Relaxed surfaces of CsTe4Y16Ni14Bi14 (Pm)

Miller indices refer to the conventional cell with roughly a = 7.8 Å, b = 4.5 Å, c = 35.0 Å, beta = 85.7°. A slab's termination, or an adsorbate's site, needn't be the most stable one. Unless it was free, the lattice is the bulk crystal's, which may come from another functional.

A (001) slab (28 Bi, 2 Cs, 28 Ni, 8 Te and 32 Y atoms), relaxed in r2SCAN+rVV10 with the first 88 atoms held:
98
Lattice="7.8402 0 0 0 9.065 0 0 0 51.3302" pbc="T T F"
Y 5.21 0 12.468
Y 1.327 2.266 12.46
Y 5.21 4.532 12.468
Y 1.327 6.799 12.46
Bi 0.002 0 14.442
Bi 0.002 4.532 14.442
Bi 3.923 2.266 14.45
Bi 3.923 6.799 14.45
Ni 5.229 0 15.326
Ni 1.309 2.266 15.326
Ni 5.229 4.532 15.326
Ni 1.309 6.799 15.326
Y 2.613 0 16.275
Y 6.538 2.266 16.274
Y 2.613 4.532 16.275
Y 6.538 6.799 16.274
Bi 5.229 0 18.14
Bi 1.31 2.266 18.141
Bi 5.229 4.532 18.14
Bi 1.31 6.799 18.141
Ni 2.616 0 19.074
Ni 6.536 2.266 19.074
Ni 2.616 4.532 19.074
Ni 6.536 6.799 19.074
Y 0.002 0 19.994
Y 3.923 2.266 19.994
Y 0.002 4.532 19.994
Y 3.923 6.799 19.994
Bi 2.617 0 21.858
Bi 6.537 2.266 21.858
Bi 2.617 4.532 21.858
Bi 6.537 6.799 21.858
Ni 0.004 0 22.788
Ni 3.924 2.266 22.788
Ni 0.004 4.532 22.788
Ni 3.924 6.799 22.788
Y 5.23 0 23.716
Y 1.31 2.266 23.716
Y 5.23 4.532 23.716
Y 1.31 6.799 23.716
Bi 0.005 0 25.574
Bi 3.925 2.266 25.574
Bi 0.005 4.532 25.574
Bi 3.925 6.799 25.574
Ni 5.232 0 26.503
Ni 1.311 2.266 26.503
Ni 5.232 4.532 26.503
Ni 1.311 6.799 26.503
Y 2.618 0 27.435
Y 6.538 2.266 27.435
Y 2.618 4.532 27.435
Y 6.538 6.799 27.435
Bi 5.233 0 29.29
Bi 1.312 2.266 29.29
Bi 5.233 4.532 29.29
Bi 1.312 6.799 29.29
Ni 2.619 0 30.218
Ni 6.54 2.266 30.218
Ni 2.619 4.532 30.218
Ni 6.54 6.799 30.218
Y 0.006 0 31.154
Y 3.926 2.266 31.154
Y 0.006 4.532 31.154
Y 3.926 6.799 31.154
Bi 2.62 0 33.005
Bi 6.542 2.266 33.004
Bi 2.62 4.532 33.005
Bi 6.542 6.799 33.004
Ni 0.007 0 33.941
Ni 3.928 2.266 33.938
Ni 0.007 4.532 33.941
Ni 3.928 6.799 33.938
Y 5.235 0 34.869
Y 1.313 2.266 34.875
Y 5.235 4.532 34.869
Y 1.313 6.799 34.875
Bi 0 0 36.739
Bi 3.937 2.266 36.728
Bi 0 4.532 36.739
Bi 3.937 6.799 36.728
Ni 5.233 0 37.607
Ni 1.316 2.266 37.6
Ni 5.233 4.532 37.607
Ni 1.316 6.799 37.6
Y 2.629 0 38.71
Y 2.629 4.532 38.71
Y 6.532 2.266 38.77
Y 6.532 6.799 38.77
Cs 7.809 0 8.415
Te 2.632 0 10.908
Te 2.61 4.532 10.942
Te 6.528 2.275 10.953
Te 6.528 6.79 10.953
Te 5.222 0 40.277
Te 1.32 2.256 40.267
Te 5.237 4.532 40.294
Te 1.32 6.809 40.267
Cs 2.586 4.532 42.86

A (011) slab (42 Bi, 3 Cs, 42 Ni, 12 Te and 48 Y atoms), relaxed in r2SCAN+rVV10 with the first 72 atoms held:
147
Lattice="7.8402 0 0 2.6055 35.2429 0 0 0 31.3904" pbc="T T F"
Ni 3.917 18.536 12.441
Y 9.143 19.46 12.561
Te 5.228 2.796 12.685
Bi 3.918 21.3 12.799
Y 7.815 4.326 12.883
Ni 9.145 22.221 12.919
Y 6.531 23.148 13.039
Bi 2.607 6.284 13.137
Ni 7.834 7.161 13.251
Bi 9.147 24.983 13.277
Y 5.218 8.102 13.373
Ni 6.533 25.91 13.397
Y 3.919 26.838 13.518
Bi 7.835 9.951 13.613
Ni 5.221 10.877 13.733
Bi 6.542 28.676 13.756
Y 2.608 11.79 13.851
Ni 3.921 29.541 13.868
Y 9.137 30.701 14.019
Bi 5.222 13.638 14.091
Ni 2.609 14.561 14.211
Te 3.926 32.183 14.211
Y 7.836 15.481 14.33
Bi 2.61 17.323 14.569
Ni 7.837 18.244 14.688
Y 5.223 19.169 14.808
Te 1.292 2.526 14.935
Bi 7.838 21.009 15.047
Y 3.933 4.026 15.13
Ni 5.225 21.929 15.166
Y 2.611 22.857 15.286
Bi 6.529 6.001 15.386
Ni 3.915 6.869 15.498
Bi 5.225 24.693 15.525
Y 1.303 7.809 15.62
Ni 2.613 25.621 15.645
Y 7.84 26.541 15.764
Bi 3.915 9.661 15.86
Ni 1.302 10.586 15.98
Bi 2.606 28.395 16.005
Y 6.528 11.499 16.099
Ni 7.839 29.256 16.116
Bi 1.302 13.347 16.338
Y 5.235 30.35 16.258
Ni 6.529 14.269 16.458
Te 7.836 31.907 16.46
Y 3.916 15.189 16.577
Bi 6.53 17.032 16.816
Cs 5.19 34.744 16.828
Ni 3.917 17.953 16.936
Y 9.143 18.877 17.056
Te 5.228 2.213 17.18
Bi 3.918 20.717 17.294
Y 7.815 3.743 17.378
Ni 9.145 21.638 17.414
Y 6.531 22.566 17.534
Bi 2.607 5.701 17.632
Ni 7.834 6.578 17.746
Bi 9.147 24.401 17.772
Y 5.218 7.519 17.868
Ni 6.533 25.327 17.892
Y 3.919 26.255 18.012
Bi 7.835 9.368 18.108
Ni 5.221 10.295 18.228
Y 2.608 11.207 18.346
Bi 6.542 28.093 18.251
Ni 3.921 28.958 18.363
Y 9.137 30.118 18.513
Bi 5.222 13.055 18.586
Ni 2.609 13.978 18.705
Te 3.926 31.6 18.706
Y 7.836 14.898 18.825
Te 5.3 4.583 7.76
Bi 2.599 7.18 8.503
Y 7.98 5.163 8.69
Y 5.276 8.67 8.906
Bi 7.876 10.638 8.94
Ni 7.889 7.906 9.07
Ni 5.28 11.47 9.437
Y 2.663 12.399 9.403
Bi 5.268 14.269 9.421
Ni 2.658 15.151 9.908
Y 7.876 16.089 9.892
Bi 2.636 17.952 9.91
Te 1.375 3.132 10.426
Ni 7.876 18.83 10.41
Y 5.253 19.762 10.381
Bi 7.858 21.62 10.395
Y 4.001 4.693 10.499
Ni 5.267 22.512 10.88
Y 2.629 23.439 10.853
Bi 5.234 25.289 10.868
Bi 6.522 6.626 10.976
Ni 3.931 7.498 10.974
Y 1.307 8.449 11.181
Y 7.838 27.105 11.319
Bi 3.922 10.237 11.363
Ni 2.656 26.182 11.357
Bi 2.61 28.939 11.409
Ni 1.349 11.232 11.461
Te 7.718 32.234 11.505
Y 6.523 12.096 11.58
Bi 1.29 13.922 11.843
Ni 7.88 29.76 11.822
Y 5.173 30.753 11.848
Ni 6.572 14.887 11.944
Y 3.908 15.769 12.049
Cs 2.723 0.057 12.167
Bi 6.506 17.599 12.328
Bi 2.588 16.72 19.054
Ni 7.874 17.683 19.201
Y 5.21 18.568 19.334
Y 4.001 3.661 19.399
Bi 7.809 20.402 19.532
Te 1.46 2.168 19.617
Ni 5.257 21.356 19.676
Ni 3.96 6.447 19.802
Y 2.593 22.245 19.812
Bi 6.541 5.512 20.028
Bi 5.195 24.076 20.002
Y 1.32 7.268 20.063
Ni 2.644 25.027 20.144
Ni 1.345 10.071 20.274
Y 7.828 25.918 20.269
Bi 2.593 27.758 20.446
Bi 3.931 9.114 20.535
Y 6.557 10.946 20.537
Ni 7.85 28.66 20.569
Ni 6.576 13.742 20.753
Y 5.218 29.759 20.805
Bi 1.328 12.761 20.996
Y 3.944 14.628 21.014
Te 7.834 31.302 21.046
Ni 3.951 17.405 21.236
Cs 2.869 33.958 21.433
Bi 6.556 16.429 21.481
Y 9.169 18.311 21.498
Ni 9.171 21.084 21.715
Bi 3.933 20.106 21.965
Y 6.545 21.984 21.977
Ni 6.56 24.749 22.178
Bi 9.149 23.773 22.438
Y 3.916 25.64 22.448
Ni 3.94 28.321 22.623
Bi 6.534 27.426 22.836
Y 9.102 29.312 22.87
Te 3.809 30.69 23.501

A (21-3) slab (56 Bi, 4 Cs, 56 Ni, 16 Te and 64 Y atoms), relaxed in r2SCAN+rVV10 with the first 74 atoms held:
196
Lattice="11.9851 0 0 3.405 36.6002 0 0 0 27.5471" pbc="T T F"
Y 5.126 16.666 11.69
Y 10.263 12.819 11.85
Bi 7.695 14.745 11.769
Ni 5.98 31.246 11.819
Bi 12.832 10.903 11.929
Y 3.414 8.973 12.008
Ni 11.117 27.455 11.961
Bi 5.985 7.085 12.081
Ni 4.268 23.609 12.121
Te 11.116 3.443 12.17
Y 8.541 5.041 12.183
Ni 9.405 19.768 12.279
Ni 2.557 15.927 12.437
Y 12.82 32.654 12.407
Te 10.255 34.243 12.435
Cs 1.691 0.661 12.506
Bi 3.405 30.568 12.54
Ni 7.694 12.086 12.595
Y 5.978 28.643 12.626
Bi 8.547 26.711 12.709
Ni 0.847 8.214 12.764
Y 11.115 24.796 12.786
Y 4.267 20.951 12.946
Bi 13.684 22.87 12.868
Bi 6.836 19.027 13.026
Y 9.404 17.106 13.105
Bi 11.973 15.185 13.185
Ni 10.257 31.692 13.23
Bi 5.125 11.341 13.344
Y 2.557 13.259 13.266
Y 7.695 9.413 13.428
Ni 3.41 27.898 13.376
Bi 10.262 7.517 13.498
Ni 8.547 24.049 13.536
Te 3.42 3.866 13.604
Y 0.858 5.481 13.628
Ni 13.684 20.208 13.694
Ni 6.836 16.367 13.853
Y 5.125 33.041 13.854
Te 14.54 34.672 13.863
Ni 11.973 12.527 14.011
Y 10.257 29.078 14.044
Bi 7.694 31.001 13.971
Bi 12.827 27.151 14.126
Ni 5.125 8.654 14.179
Y 3.409 25.237 14.202
Bi 5.978 23.31 14.283
Bi 11.115 19.468 14.442
Y 8.546 21.391 14.361
Y 1.698 17.546 14.521
Bi 4.267 15.626 14.601
Y 6.835 13.699 14.681
Ni 14.537 32.126 14.65
Y 11.97 9.853 14.839
Bi 9.404 11.783 14.76
Ni 7.689 28.336 14.793
Bi 2.557 7.965 14.912
Te 7.688 4.323 15.001
Y 5.113 5.921 15.014
Ni 12.825 24.49 14.952
Ni 5.977 20.648 15.11
Y 9.392 33.534 15.239
Cs 10.248 1.541 15.337
Ni 11.114 16.807 15.268
Te 6.826 35.123 15.266
Ni 4.266 12.967 15.427
Bi 11.962 31.448 15.371
Bi 5.119 27.591 15.54
Y 14.535 29.523 15.457
Ni 9.404 9.094 15.595
Y 7.687 25.676 15.618
Bi 10.256 23.75 15.699
Y 12.824 21.831 15.777
Bi 3.408 19.908 15.858
Te 9.429 32.535 7.955
Bi 14.464 29.132 8.234
Y 12.021 31.155 8.345
Bi 7.552 25.347 8.36
Ni 1.445 14.432 8.53
Bi 12.666 21.542 8.509
Y 5.142 27.433 8.523
Ni 6.627 10.593 8.679
Bi 10.885 13.853 8.748
Bi 5.794 17.717 8.666
Y 10.233 23.625 8.682
Ni 11.857 6.925 8.769
Y 3.365 19.797 8.839
Bi 4.116 9.967 8.898
Y 8.485 15.997 8.983
Bi 9.373 6.247 9.096
Y 1.652 11.988 9.093
Te 2.457 2.772 9.159
Y 6.841 8.115 9.248
Ni 9.45 30.363 9.223
Ni 2.612 26.619 9.322
Cs 8.83 36.515 9.424
Ni 7.724 22.807 9.479
Te 13.783 33.242 9.512
Y 12.047 4.43 9.598
Ni 12.85 19.016 9.638
Y 4.273 31.471 9.615
Bi 6.922 29.657 9.705
Ni 5.987 15.191 9.78
Bi 12.054 25.831 9.809
Y 9.417 27.637 9.764
Ni 11.093 11.362 9.939
Y 2.549 23.806 9.917
Bi 5.189 22.002 9.967
Ni 4.253 7.512 10.1
Bi 10.302 18.193 10.123
Y 7.666 19.977 10.078
Bi 3.45 14.347 10.231
Y 12.768 16.198 10.299
Te 6.826 3.403 10.36
Bi 8.574 10.513 10.415
Y 5.925 12.356 10.443
Ni 13.694 30.784 10.47
Bi 1.749 6.761 10.601
Y 11.061 8.57 10.628
Ni 6.826 27.012 10.573
Ni 11.953 23.19 10.723
Y 4.177 4.594 10.813
Ni 5.095 19.354 10.881
Te 5.919 33.721 10.908
Ni 10.199 15.513 11.017
Y 8.561 32.183 10.982
Ni 3.368 11.67 11.171
Y 13.717 28.163 11.226
Bi 11.139 30.061 11.188
Ni 8.518 7.786 11.343
Bi 4.298 26.209 11.309
Y 6.868 24.341 11.372
Y 11.997 20.515 11.531
Bi 9.423 22.376 11.464
Bi 2.57 18.554 11.628
Y 5.971 17.98 15.942
Bi 8.594 16.069 16.008
Ni 6.808 32.548 16.016
Y 11.116 14.126 16.099
Y 4.261 10.299 16.25
Bi 1.743 12.24 16.167
Ni 11.937 28.804 16.21
Bi 6.869 8.425 16.28
Ni 5.09 24.952 16.363
Te 11.962 4.772 16.465
Ni 10.232 21.078 16.513
Y 9.377 6.365 16.584
Ni 3.378 17.255 16.666
Y 13.691 34.004 16.683
Ni 8.514 13.418 16.824
Bi 4.245 31.776 16.807
Y 6.853 29.979 16.855
Ni 1.658 9.612 16.973
Y 12.001 26.17 17.013
Te 11.111 35.489 17.03
Bi 9.389 27.976 17.071
Y 5.16 22.316 17.18
Bi 2.537 24.121 17.235
Ni 10.98 32.978 17.282
Y 10.358 18.467 17.403
Bi 7.702 20.272 17.387
Ni 4.148 29.16 17.449
Bi 12.826 16.44 17.507
Y 3.492 14.632 17.554
Ni 9.302 25.336 17.6
Y 1.691 6.941 17.696
Y 8.621 10.784 17.713
Bi 5.969 12.62 17.664
Te 4.094 5.102 17.784
Bi 11.1 8.799 17.775
Ni 2.456 21.464 17.757
Ni 7.615 17.63 17.909
Y 5.893 34.253 17.94
Ni 12.743 13.801 18.07
Ni 5.85 9.982 18.205
Y 11.098 30.431 18.209
Cs 6.866 2.537 18.349
Bi 8.508 32.445 18.33
Y 4.251 26.553 18.377
Y 9.423 22.71 18.527
Y 2.417 18.829 18.637
Bi 13.706 28.639 18.573
Ni 3.541 33.429 18.606
Te 3.379 35.853 18.6
Bi 6.874 24.792 18.728
Ni 8.661 29.879 18.715
Y 7.533 15.01 18.782
Bi 11.988 20.89 18.802
Y 5.7 7.307 18.902
Y 12.633 11.177 18.931
Bi 5.094 17.103 18.943
Ni 13.815 26.049 18.862
Ni 6.998 22.203 19.008
Bi 10.207 13.287 19.105
Bi 3.303 9.412 19.239
Te 8.301 6.059 19.38

A (213) slab (56 Bi, 4 Cs, 56 Ni, 16 Te and 64 Y atoms), relaxed in r2SCAN+rVV10 with the first 85 atoms held:
196
Lattice="11.9851 0 0 0.0038 35.6295 0 0 0 29.8361" pbc="T T F"
Ni 2.574 8.524 12.433
Te 9.416 4.038 12.545
Bi 8.574 26.538 12.479
Y 10.281 17.042 12.61
Bi 0.005 7.561 12.746
Ni 5.143 12.297 12.677
Bi 11.149 30.284 12.725
Y 0.866 20.786 12.849
Ni 7.713 16.036 12.915
Te 1.724 33.866 12.921
Bi 2.575 11.286 12.981
Y 3.436 24.53 13.088
Bi 5.144 15.027 13.219
Ni 10.282 19.776 13.153
Y 6.84 5.435 13.318
Y 6.005 28.276 13.327
Ni 0.867 23.516 13.391
Bi 7.713 18.769 13.457
Y 9.423 9.262 13.589
Ni 3.437 27.263 13.631
Y 8.58 32.133 13.595
Bi 10.283 22.51 13.695
Y 0.005 13.008 13.825
Ni 6.852 8.236 13.887
Bi 0.868 26.249 13.934
Ni 6.007 30.949 13.859
Te 1.719 3.726 14.007
Ni 9.422 12.008 14.132
Y 2.575 16.754 14.065
Bi 4.284 7.281 14.203
Bi 3.432 30.009 14.169
Y 5.144 20.498 14.303
Cs 8.547 0.856 14.422
Bi 6.853 10.996 14.435
Ni 0.006 15.748 14.369
Te 6.01 33.562 14.38
Y 7.714 24.242 14.542
Ni 2.576 19.487 14.607
Bi 9.422 14.74 14.673
Y 11.143 5.134 14.798
Ni 5.145 23.228 14.845
Y 10.284 27.982 14.781
Bi 0.007 18.48 14.911
Y 1.713 8.975 15.039
Y 0.862 31.906 15.048
Bi 2.576 22.222 15.15
Ni 7.715 26.973 15.085
Ni 11.131 7.948 15.342
Y 4.284 12.72 15.28
Ni 10.283 30.668 15.312
Bi 5.146 25.962 15.387
Te 5.987 3.461 15.453
Y 6.853 16.466 15.519
Ni 1.715 11.721 15.586
Bi 7.721 29.708 15.634
Bi 8.562 6.985 15.654
Ni 4.285 15.46 15.823
Y 9.423 20.21 15.758
Te 10.281 33.29 15.829
Bi 11.132 10.71 15.889
Y 0.008 23.954 15.997
Bi 1.716 14.451 16.127
Ni 6.854 19.199 16.061
Y 3.412 4.859 16.226
Y 2.577 27.7 16.236
Ni 9.424 22.94 16.3
Bi 4.285 18.192 16.366
Y 5.995 8.686 16.497
Ni 0.009 26.687 16.539
Y 5.152 31.556 16.503
Bi 6.855 21.934 16.604
Y 8.562 12.431 16.734
Ni 3.424 7.66 16.796
Bi 9.425 25.673 16.843
Ni 2.579 30.372 16.767
Te 10.276 3.15 16.915
Ni 5.994 11.432 17.04
Y 11.132 16.178 16.973
Bi 0.856 6.705 17.111
Bi 0.004 29.433 17.078
Y 1.716 19.922 17.212
Cs 5.119 0.279 17.331
Bi 3.425 10.42 17.343
Ni 8.563 15.172 17.278
Te 2.582 32.985 17.289
Te 8.673 7.189 7.889
Y 5.982 6.582 9.282
Y 8.52 9.981 9.303
Te 0.751 4.94 9.503
Y 11.171 13.89 9.567
Bi 3.444 8.276 9.722
Y 1.743 17.603 9.833
Ni 6.035 9.215 9.86
Bi 6.053 11.939 9.89
Ni 8.651 12.844 9.961
Y 4.299 21.348 10.078
Bi 8.6 15.612 10.162
Ni 11.211 16.562 10.224
Y 6.852 25.085 10.304
Y 10.25 6.129 10.425
Bi 11.162 19.339 10.403
Ni 1.787 20.294 10.467
Y 9.397 28.843 10.526
Y 0.964 9.856 10.635
Bi 1.73 23.082 10.644
Ni 4.345 24.034 10.704
Y 3.507 13.56 10.818
Bi 4.29 26.82 10.869
Ni 6.874 27.8 10.917
Y 0.013 32.571 10.89
Te 5.186 4.323 11.026
Y 6.064 17.299 11.061
Te 9.461 34.008 11.115
Ni 10.243 8.886 11.153
Ni 0.881 12.586 11.244
Bi 6.821 30.576 11.156
Ni 9.415 31.447 11.156
Cs 0.157 1.633 11.281
Y 8.631 21.044 11.303
Bi 7.712 7.857 11.445
Bi 10.34 11.548 11.477
Ni 3.45 16.317 11.48
Y 11.176 24.797 11.557
Ni 6.017 20.058 11.718
Y 2.559 5.735 11.751
Bi 0.934 15.271 11.789
Y 1.76 28.519 11.787
Bi 3.5 19.01 12.028
Ni 8.574 23.812 11.955
Y 5.126 9.598 12.169
Ni 11.119 27.561 12.195
Y 4.309 32.247 12.207
Y 7.73 13.299 12.349
Bi 6.064 22.753 12.267
Ni 1.732 31.204 12.457
Ni 11.109 18.924 17.54
Y 4.318 23.625 17.527
Y 7.694 4.79 17.621
Bi 5.993 14.164 17.552
Y 6.878 27.357 17.744
Bi 8.561 17.903 17.793
Ni 1.702 22.653 17.786
Y 10.216 8.492 17.94
Bi 11.133 21.644 18.035
Ni 4.277 26.373 18.025
Y 9.452 31.292 18.038
Y 0.8 12.204 18.186
Ni 6.866 30.067 18.199
Ni 7.728 7.403 18.3
Bi 1.735 25.368 18.266
Y 3.363 15.933 18.427
Cs 0.051 35.526 18.443
Bi 4.286 29.087 18.497
Te 2.498 3.111 18.602
Ni 10.268 11.174 18.564
Bi 5.172 6.477 18.672
Y 5.94 19.664 18.671
Ni 0.844 14.892 18.785
Te 6.844 32.699 18.78
Y 11.915 4.484 18.944
Bi 7.688 10.158 18.917
Y 8.516 23.391 18.91
Ni 3.413 18.622 19.019
Y 11.076 27.093 19.108
Bi 10.261 13.877 19.159
Ni 5.999 22.343 19.297
Y 2.61 8.103 19.363
Bi 0.848 17.61 19.389
Ni 11.849 7.269 19.533
Ni 8.564 26.088 19.536
Y 1.757 31.084 19.52
Y 5.162 11.857 19.591
Bi 3.419 21.319 19.651
Ni 11.194 29.746 19.711
Ni 2.475 10.942 19.764
Y 7.725 15.586 19.82
Bi 6.022 25.049 19.905
Bi 9.437 6.172 19.974
Ni 5.043 14.672 19.993
Y 10.3 19.318 20.066
Bi 8.595 28.807 20.058
Bi 0.077 9.837 20.238
Ni 7.611 18.399 20.24
Y 0.897 23.041 20.311
Te 11.136 32.272 20.316
Bi 2.632 13.545 20.463
Ni 10.181 22.133 20.492
Y 3.499 26.74 20.562
Bi 5.202 17.273 20.701
Ni 0.757 25.842 20.707
Y 6.066 30.58 20.711
Ni 3.335 29.418 20.935
Bi 7.783 20.996 20.957
Bi 10.36 24.731 21.179
Bi 0.945 28.433 21.28
Te 3.666 31.628 22.022

A (212) slab (56 Bi, 4 Cs, 56 Ni, 16 Te and 64 Y atoms), relaxed in r2SCAN+rVV10 with the first 72 atoms held:
196
Lattice="11.9851 0 0 -3.4244 35.1737 0 0 0 28.0657" pbc="T T F"
Ni 6.854 18.948 11.904
Ni 1.715 11.456 12.048
Ni 4.285 15.202 11.976
Te 2.582 32.788 11.987
Ni 11.131 7.676 12.117
Bi 9.425 25.464 12.147
Bi 0.004 29.231 12.071
Bi 6.855 21.718 12.219
Bi 4.285 17.97 12.291
Bi -0.854 10.473 12.435
Bi 1.716 14.222 12.362
Bi 8.562 6.742 12.508
Te 5.987 3.214 12.6
Y 6.856 27.261 12.848
Y -2.566 31.194 12.789
Y 4.286 23.514 12.919
Y 1.716 19.763 12.991
Y 8.562 12.259 13.134
Y -0.853 16.012 13.063
Y 5.995 8.507 13.208
Ni 4.287 26.28 13.234
Ni 6.855 29.981 13.155
Y 3.412 4.671 13.254
Ni 1.717 22.529 13.305
Ni 8.563 15.035 13.449
Ni -0.852 18.781 13.377
Ni 5.994 11.288 13.522
Te 6.853 32.637 13.454
Ni 3.424 7.509 13.59
Bi 1.718 25.298 13.619
Bi 4.293 29.052 13.555
Bi -0.852 21.551 13.692
Bi 5.994 14.055 13.836
Bi 8.564 17.803 13.764
Bi 3.425 10.305 13.907
Bi 0.856 6.583 13.983
Te 10.276 3.024 14.082
Y -0.851 27.1 14.321
Y 1.724 30.966 14.269
Y 8.565 23.347 14.393
Y 3.425 15.845 14.535
Y 5.995 19.596 14.464
Y 0.856 12.092 14.607
Ni -0.849 29.807 14.63
Cs 5.119 0.198 14.734
Y 10.27 8.341 14.677
Ni 8.565 26.116 14.707
Y 7.715 4.492 14.754
Ni 5.996 22.362 14.779
Ni 0.856 14.868 14.922
Ni 3.426 18.614 14.85
Te -0.846 32.455 14.933
Ni 10.272 11.122 14.995
Bi 8.561 28.897 15.017
Ni 7.703 7.342 15.063
Bi 5.997 25.13 15.094
Bi 0.857 17.636 15.237
Bi 3.427 21.384 15.165
Bi 10.273 13.888 15.309
Bi 7.703 10.139 15.381
Te 2.559 2.88 15.546
Bi 5.134 6.408 15.454
Y 5.991 30.86 15.735
Y 3.428 26.927 15.794
Y -1.712 19.429 15.937
Y 0.858 23.18 15.865
Y 7.704 15.678 16.009
Y 5.134 11.925 16.08
Ni 3.427 29.648 16.101
Y -0.016 4.337 16.2
Y 2.567 8.173 16.154
Ni 0.859 25.947 16.181
Te 5.241 5.909 7.684
Y 6.029 27.687 8.542
Y 8.578 31.337 8.531
Y 3.466 23.974 8.625
Y 0.894 20.243 8.701
Te 6.075 32.86 8.667
Y 7.747 12.774 8.82
Y 10.313 16.499 8.77
Y 5.125 8.84 8.869
Cs 11.813 0.848 9.005
Bi 0.9 25.755 9.029
Ni 3.503 26.695 9.035
Bi 3.448 29.469 9.025
Ni 6.047 30.304 8.967
Y 2.573 5.511 9.14
Bi -1.672 22.021 9.111
Ni 0.941 22.973 9.101
Ni 7.793 15.495 9.24
Bi 7.746 18.28 9.188
Ni -1.626 19.232 9.172
Bi 2.642 10.859 9.292
Ni 5.232 11.765 9.294
Bi 5.178 14.543 9.262
Bi 0.012 7.192 9.437
Ni 2.617 8.152 9.492
Te 9.319 3.686 9.554
Y -1.643 27.504 9.79
Y 7.775 23.784 9.871
Y 0.971 31.228 9.902
Y 2.644 16.301 10.023
Y 5.213 20.045 9.951
Y 0.087 12.554 10.089
Y 9.513 8.857 10.21
Y 6.847 5.12 10.3
Ni 7.726 26.574 10.314
Ni -1.687 30.238 10.273
Te -1.563 32.887 10.253
Ni 5.162 22.842 10.38
Ni 0.028 15.358 10.522
Ni 2.595 19.102 10.451
Ni 9.44 11.623 10.598
Bi 5.215 25.567 10.708
Bi 7.779 29.28 10.68
Ni 6.833 7.914 10.792
Bi 0.08 18.086 10.846
Bi 2.647 21.83 10.777
Bi 6.91 10.603 10.924
Bi 9.499 14.34 10.914
Te 1.762 3.349 11.037
Bi 4.299 6.927 11.189
Y 5.152 31.253 11.296
Y 0.015 23.672 11.423
Y 2.578 27.389 11.37
Y 9.435 19.925 11.498
Cs 8.513 0.563 11.646
Y 4.304 12.427 11.634
Y 6.868 16.174 11.57
Y 11.118 4.863 11.678
Ni -0.037 26.47 11.736
Ni 2.572 30.122 11.706
Y 1.699 8.723 11.761
Ni 9.389 22.722 11.81
Cs 11.708 -0.002 16.263
Ni 7.678 18.463 16.349
Ni -1.733 22.206 16.275
Ni 5.108 14.716 16.425
Te 3.404 32.306 16.444
Ni 2.539 10.964 16.505
Bi -1.701 24.954 16.535
Bi 0.845 28.688 16.462
Ni -0.021 7.177 16.571
Bi 7.702 21.216 16.614
Bi 5.128 17.468 16.688
Bi -0.012 9.966 16.837
Bi 2.556 13.721 16.763
Bi 9.399 6.3 16.87
Te 6.726 2.655 16.981
Y 7.639 26.728 17.227
Y 5.083 23.032 17.335
Y -1.695 30.764 17.308
Y 2.504 19.299 17.409
Y 9.348 11.82 17.545
Y -0.072 15.559 17.48
Y 4.232 4.353 17.6
Y 6.769 8.108 17.6
Ni 7.746 29.416 17.585
Ni 5.118 25.781 17.708
Ni -0.021 18.291 17.846
Ni 2.554 22.032 17.77
Ni 9.395 14.549 17.922
Ni 6.833 10.827 18.011
Bi 5.157 28.526 18.007
Te 7.646 31.94 18.018
Ni 4.295 7.035 18.054
Bi 2.583 24.775 18.142
Bi -0.006 21.05 18.223
Bi 9.398 17.311 18.3
Bi 6.821 13.57 18.38
Bi 1.74 6.193 18.522
Bi 4.243 9.843 18.453
Y 2.634 30.361 18.551
Y 0.068 26.511 18.697
Te 11.135 3.065 18.795
Y 8.432 4.138 18.842
Y 6.861 19.072 18.832
Y 9.447 22.803 18.763
Y 4.284 15.33 18.908
Ni 9.31 25.623 18.924
Ni -0.108 29.215 18.855
Y 1.707 11.584 18.985
Ni 6.745 21.911 19.018
Y 11.133 7.804 19.063
Ni 4.172 18.174 19.083
Ni -0.971 10.682 19.215
Ni 1.598 14.433 19.152
Ni 8.396 7.002 19.258
Bi -2.496 28.255 19.273
Bi 6.92 24.56 19.483
Bi 1.762 17.088 19.634
Bi 4.338 20.826 19.565
Bi -0.814 13.343 19.704
Bi 6.006 5.944 19.805
Bi 8.616 9.622 19.779
Te 0.219 31.508 19.751
